Relaxed structures from a DFT study of interstitial O in amorphous In-Ga oxide (In:Ga = 1:1)

They can include metastable forms and reference structures, such as a clean host or a free molecule. Learned potentials proposed many of the starting structures, and made any amorphous part.

A periodic cell (Ga36In36O109, charge -2), relaxed in HSE06:
181
Lattice="13.2129 0 0 0 13.2129 0 0 0 13.2129" pbc="T T T"
O 2.756 7.878 0.134
O 1.953 10.969 0.141
O 5.73 0.216 0.217
O 12.827 3.453 0.247
Ga 13.168 5.228 0.239
In 8.074 8.377 0.17
O 8.95 12.055 0.27
In 4.614 2.116 0.507
Ga 12.675 0.098 0.556
O 2.777 0.949 0.624
O 6.282 3.599 0.565
O 9.938 7.574 0.818
O 11.158 1.181 0.867
Ga 2.845 6.277 1.015
In 13.137 10.264 0.987
In 10.006 5.498 1.192
O 6.693 7.17 1.153
In 3.074 9.586 1.272
Ga 2.388 12.548 1.512
O 1.195 5.696 1.555
O 3.503 3.533 1.653
Ga 6.61 0.233 1.834
O 8.209 1.306 1.763
O 4.465 6.037 1.928
O 8.664 9.596 1.897
O 0.509 12.233 1.853
Ga 8.859 11.408 1.962
O 0.217 1.45 2.075
In 11.906 2.843 2.084
O 3.728 11.455 2.158
O 8.35 4.993 2.299
In 7.305 3.197 2.391
Ga 10.107 8.567 2.414
O 1.25 9.295 2.388
In 2.083 2.33 2.481
O 11.467 4.849 2.507
O 11.593 9.623 2.468
O 5.515 1.465 2.647
Ga 5.551 7.45 2.564
O 4.533 8.922 2.583
O 7.267 12.05 2.821
O 10.161 12.232 3.008
Ga 4.204 4.388 3.216
O 2.446 0.397 3.344
Ga 1.079 5.293 3.369
In 9.289 0.811 3.646
O 0.657 3.537 3.62
O 9.847 7.194 3.573
O 10.847 2.153 3.741
O 6.008 4.288 3.676
In 4.791 10.683 3.726
In 0.341 0.219 3.758
O 2.831 5.498 3.894
In 8.092 6.034 4.051
O 0.037 6.554 4.145
O 3.53 2.942 4.245
O 6.364 7.153 4.182
In 0.628 8.575 4.193
In 11.251 10.772 4.208
O 8.306 2.673 4.252
In 4.201 0.983 4.496
In 11.316 5.965 4.481
O 6.501 9.848 4.543
O 9.358 10.386 4.84
O 12.872 11.866 4.846
O 9.546 4.966 5.15
In 7.498 11.583 5.08
O 5.211 12.44 5.082
Ga 10.229 3.179 5.173
O 2.391 7.65 5.193
O 11.967 8.912 5.153
O 13.159 1.386 5.435
O 8.554 0.052 5.468
In 6.776 3.418 5.453
Ga 0.377 3.167 5.575
O 11.941 4.162 5.581
Ga 6.5 8.386 5.635
O 3.961 10.227 5.551
Ga 2.757 5.92 5.8
O 1.129 9.848 5.861
O 5.251 2.194 6.123
O 8.295 7.896 6.067
O 2.669 1.492 6.212
O 1.838 4.195 6.151
Ga 2.759 9.095 6.21
Ga 3.527 3.16 6.29
O 4.386 5.01 6.26
O 7.23 5.317 6.307
Ga 9.074 9.535 6.412
Ga 0.76 11.542 6.366
O 10.349 1.909 6.578
Ga 4.265 11.749 6.685
O 11.164 6.703 6.761
Ga 11.896 8.427 6.931
O 7.638 10.526 6.943
O 2.423 12.14 6.895
O 7.617 2.29 7.025
O 5.469 7.751 7.066
Ga 8.912 0.74 7.221
Ga 5.703 5.9 7.215
In 9.056 6.279 7.19
In 12.174 1.087 7.308
O 10.544 9.627 7.518
O 13.172 3.028 7.628
O 2.308 6.219 7.613
O 12.952 12.343 7.644
Ga 5.974 1.284 7.68
In 11.809 4.673 7.701
O 4.544 0.131 7.805
Ga 2.739 0.607 7.816
O 9.797 4.536 8.011
O 2.925 8.787 7.987
O 4.996 10.746 8.038
O 10.235 12.822 8.12
O 7.3 13.161 8.129
O 13.161 8.57 8.225
O 3.458 3.093 8.287
In 1.75 4.292 8.458
Ga 1.511 7.596 8.466
In 8.11 3.474 8.617
Ga 4.641 9.059 8.651
Ga 10.36 11.086 8.726
In 6.89 11.138 8.839
O 6.228 5.11 8.851
O 0.092 5.555 8.851
O 8.32 6.98 9.041
O 9.044 1.679 9.149
O 6.213 2.252 9.34
O 1.864 0.48 9.42
O 12.203 1.032 9.55
O 6.259 9.105 9.641
O 8.813 10.522 9.555
In 0.149 12.464 9.723
In 4.807 3.751 9.87
Ga 10.45 0.87 9.975
O 3.169 5.139 10.14
O 11.621 10.981 10.092
In 7.495 0.703 10.289
Ga 7.437 5.874 10.322
O 1.338 7.609 10.303
In 8.374 8.653 10.38
In 12.954 9.172 10.445
O 1.092 10.757 10.351
O 8.527 4.266 10.493
O 3.793 9.118 10.455
Ga 12.853 5.954 10.601
O 11.764 4.381 10.697
O 11.739 7.418 10.669
O 6.436 12.229 10.688
O 1.388 2.956 10.859
O 9.546 12.952 11.095
In 3.099 7.154 11.315
Ga 10.141 3.964 11.359
O 6.245 4.703 11.435
In 2.813 10.774 11.421
O 3.647 12.68 11.42
In 2.385 1.1 11.452
O 10.601 2.146 11.473
In 12.695 2.498 11.531
Ga 5.522 9.102 11.467
Ga 2.476 4.233 11.632
O 3.871 2.721 11.733
O 8.057 6.939 11.695
O 5.144 7.301 11.772
O 0.942 5.488 11.899
O 9.899 9.137 11.911
O 7.774 1.798 12.037
O 7.216 9.579 12.024
In 10.28 11.174 11.983
O 0.334 0.623 12.138
Ga 5.301 12.189 12.127
Ga 7.511 3.581 12.289
Ga 11.209 7.843 12.472
O 4.696 10.464 12.547
O 12.675 8.968 12.627
O 3.47 5.348 12.76
O 9.222 4.132 12.972
In 9.393 0.884 13.064
O 11.618 6.067 13.051
In 5.611 5.787 13.155
O 11.906 11.695 13.178
